Relaxed surfaces of CoGaNi6 (P4/mmm)

Miller indices refer to the conventional cell with roughly a = 3.5 Å, c = 7.0 Å. A slab's termination, or an adsorbate's site, needn't be the most stable one. Unless it was free, the lattice is the bulk crystal's, which may come from another functional.

A (112) slab (6 Co, 6 Ga and 36 Ni atoms, net moment 33.5 μB), relaxed in r2SCAN:
48
Lattice="4.962 0 0 0 8.625 0 0 0 24.2078" pbc="T T F"
Ga 0 2.883 6.888
Ni 1.244 0.705 7.07
Ni 3.718 0.705 7.07
Ni 2.481 2.893 7.083
Ni 1.239 5.065 7.092
Ni 3.724 5.065 7.092
Ni 0 7.186 7.093
Co 2.481 7.194 7.094
Ni 1.239 7.894 9.045
Ni 3.723 7.894 9.045
Ni 0 1.475 9.052
Ga 2.481 1.457 9.076
Ni 1.229 3.636 9.073
Ni 3.733 3.636 9.073
Co 0 5.761 9.056
Ni 2.481 5.755 9.079
Ga 0 0.032 11.085
Ni 2.481 0.026 11.09
Ni 1.239 2.217 11.107
Ni 3.723 2.217 11.107
Ni 0 4.346 11.083
Co 2.481 4.335 11.092
Ni 1.242 6.469 11.072
Ni 3.72 6.469 11.072
Ni 1.239 0.79 13.135
Ni 3.723 0.79 13.135
Co 0 2.923 13.116
Ni 2.481 2.912 13.124
Ni 1.242 5.041 13.101
Ni 3.72 5.041 13.101
Ni 0 7.232 13.118
Ga 2.481 7.226 13.123
Ni 0 1.503 15.129
Ni 1.252 3.622 15.135
Ni 3.71 3.622 15.135
Ga 0 5.801 15.131
Co 2.481 1.497 15.152
Ni 2.481 5.784 15.156
Ni 1.242 7.99 15.162
Ni 3.72 7.99 15.162
Co 0 0.065 17.113
Ni 2.481 0.072 17.115
Ni 1.242 2.193 17.116
Ni 3.72 2.193 17.116
Ni 0 4.366 17.125
Ni 1.237 6.553 17.138
Ni 3.725 6.553 17.138
Ga 2.481 4.375 17.32

A (001) slab (2 Co, 2 Ga and 12 Ni atoms, net moment 11.1 μB), relaxed in r2SCAN with the first 8 atoms held:
16
Lattice="3.5087 0 0 0 3.5087 0 0 0 26.3299" pbc="T T F"
Ni 1.754 0 10.466
Ni 0 1.754 10.466
Ga 0 0 12.265
Ni 1.754 1.754 12.265
Ni 1.754 0 14.065
Ni 0 1.754 14.065
Co 0 0 15.793
Ni 1.754 1.754 15.793
Ni 1.754 0 7.085
Ni 0 1.754 7.085
Co 0 0 8.701
Ni 1.754 1.754 8.747
Ni 1.754 0 17.516
Ni 0 1.754 17.516
Ga 0 0 19.32
Ni 1.754 1.754 19.26

A (113) slab (12 Co, 12 Ga and 72 Ni atoms, net moment 66.4 μB), relaxed in r2SCAN:
96
Lattice="4.962 0 0 0 20.5103 0 0 0 24.2604" pbc="T T F"
Ga 0 2.589 7.046
Ni 2.481 2.57 7.162
Ni 1.249 4.647 7.554
Ni 3.713 4.647 7.554
Ni 1.233 14.88 7.564
Ni 3.729 14.88 7.564
Co 0 16.906 7.917
Ni 2.481 16.891 7.916
Ni 0 6.669 7.964
Co 2.481 6.697 7.97
Ni 1.228 18.968 8.289
Ni 3.734 18.968 8.289
Ni 1.245 8.758 8.353
Ni 3.717 8.758 8.353
Ga 2.481 0.582 8.548
Ni 0 0.65 8.622
Ga 0 10.907 8.571
Ni 2.481 10.881 8.771
Ni 1.238 2.765 9.209
Ni 3.724 2.765 9.209
Ni 1.242 12.984 9.154
Ni 3.72 12.984 9.154
Co 0 4.854 9.612
Ni 2.481 4.854 9.636
Co 2.481 15.049 9.56
Ni 0 15.069 9.591
Ni 1.237 6.946 10.017
Ni 3.725 6.946 10.017
Ni 1.246 17.185 9.973
Ni 3.716 17.185 9.973
Ni 0 9.102 10.438
Ni 2.481 19.35 10.38
Ga 0 19.358 10.38
Ga 2.481 9.088 10.46
Ni 1.249 0.966 10.824
Ni 3.713 0.966 10.824
Ni 1.23 11.224 10.87
Ni 3.732 11.224 10.87
Ni 0 3.055 11.302
Co 2.481 3.052 11.321
Co 0 13.3 11.262
Ni 2.481 13.302 11.279
Ni 1.24 5.143 11.73
Ni 3.722 5.143 11.73
Ni 1.244 15.391 11.674
Ni 3.718 15.391 11.674
Ni 0 17.538 12.099
Ga 2.481 17.535 12.107
Ga 0 7.279 12.154
Ni 2.481 7.276 12.161
Ni 1.241 19.672 12.531
Ni 3.721 19.672 12.531
Ni 1.237 9.423 12.586
Ni 3.725 9.423 12.586
Co 0 1.252 12.94
Ni 2.481 1.249 12.959
Ni 0 11.512 12.982
Co 2.481 11.514 12.998
Ni 1.232 3.338 13.436
Ni 3.73 3.338 13.436
Ni 1.251 13.59 13.39
Ni 3.711 13.59 13.39
Ga 0 15.726 13.801
Ni 2.481 15.712 13.822
Ni 0 5.464 13.881
Ga 2.481 5.457 13.88
Ni 1.244 17.869 14.243
Ni 3.718 17.869 14.243
Ni 1.235 7.629 14.287
Ni 3.727 7.629 14.287
Ni 0 19.96 14.625
Co 2.481 19.961 14.648
Ni 2.481 9.745 14.67
Co 0 9.766 14.7
Ni 1.243 1.539 15.051
Ni 3.719 1.539 15.051
Ni 1.239 11.83 15.107
Ni 3.723 11.83 15.107
Ni 0 13.933 15.49
Ni 2.481 3.655 15.638
Ga 0 3.722 15.712
Ga 2.481 13.907 15.69
Ni 1.236 16.056 15.907
Ni 3.726 16.056 15.907
Ni 1.253 5.847 15.971
Ni 3.709 5.847 15.971
Ni 0 7.924 16.344
Co 2.481 7.909 16.343
Co 0 18.117 16.291
Ni 2.481 18.145 16.296
Ni 1.248 9.934 16.696
Ni 3.714 9.934 16.696
Ni 1.232 20.168 16.707
Ni 3.73 20.168 16.707
Ni 0 1.734 17.098
Ga 2.481 1.715 17.214

A (111) slab (5 Co, 5 Ga and 30 Ni atoms, net moment 27.9 μB), relaxed in r2SCAN with the first 16 atoms held:
40
Lattice="4.962 0 0 2.481 7.4783 0 0 0 25.1255" pbc="T T F"
Ga 2.481 2.504 10.521
Ni 4.962 2.504 10.521
Ni 1.241 0.395 11.094
Ni 3.722 0.395 11.094
Co 2.481 5.832 11.691
Ni 4.962 5.832 11.691
Ni 3.722 3.791 12.288
Ni 6.203 3.791 12.288
Ni 2.481 1.681 12.861
Ga 4.962 1.681 12.861
Ni 3.722 7.05 13.434
Ni 6.203 7.05 13.434
Ni 2.481 5.009 14.032
Co 4.962 5.009 14.032
Ni 1.241 2.967 14.629
Ni 3.722 2.967 14.629
Ni 4.962 7.42 7.137
Co 2.481 7.403 7.168
Ni 3.728 5.409 7.663
Ni 6.196 5.409 7.663
Ga 4.962 3.291 8.034
Ni 2.481 3.346 8.208
Ni 1.235 1.271 8.731
Ni 3.727 1.271 8.731
Co 4.962 6.681 9.325
Ni 2.481 6.657 9.394
Ni 3.733 4.604 9.952
Ni 6.191 4.604 9.952
Ga 2.481 0.86 15.186
Ni 4.962 0.851 15.225
Ni 3.708 6.218 15.751
Ni 6.216 6.218 15.751
Co 2.481 4.149 16.395
Ni 4.962 4.154 16.365
Ni 1.253 2.132 16.947
Ni 3.709 2.132 16.947
Ni 2.481 0.021 17.47
Ga 4.962 0.111 17.683
Ni 3.707 5.461 17.968
Ni 6.217 5.461 17.968
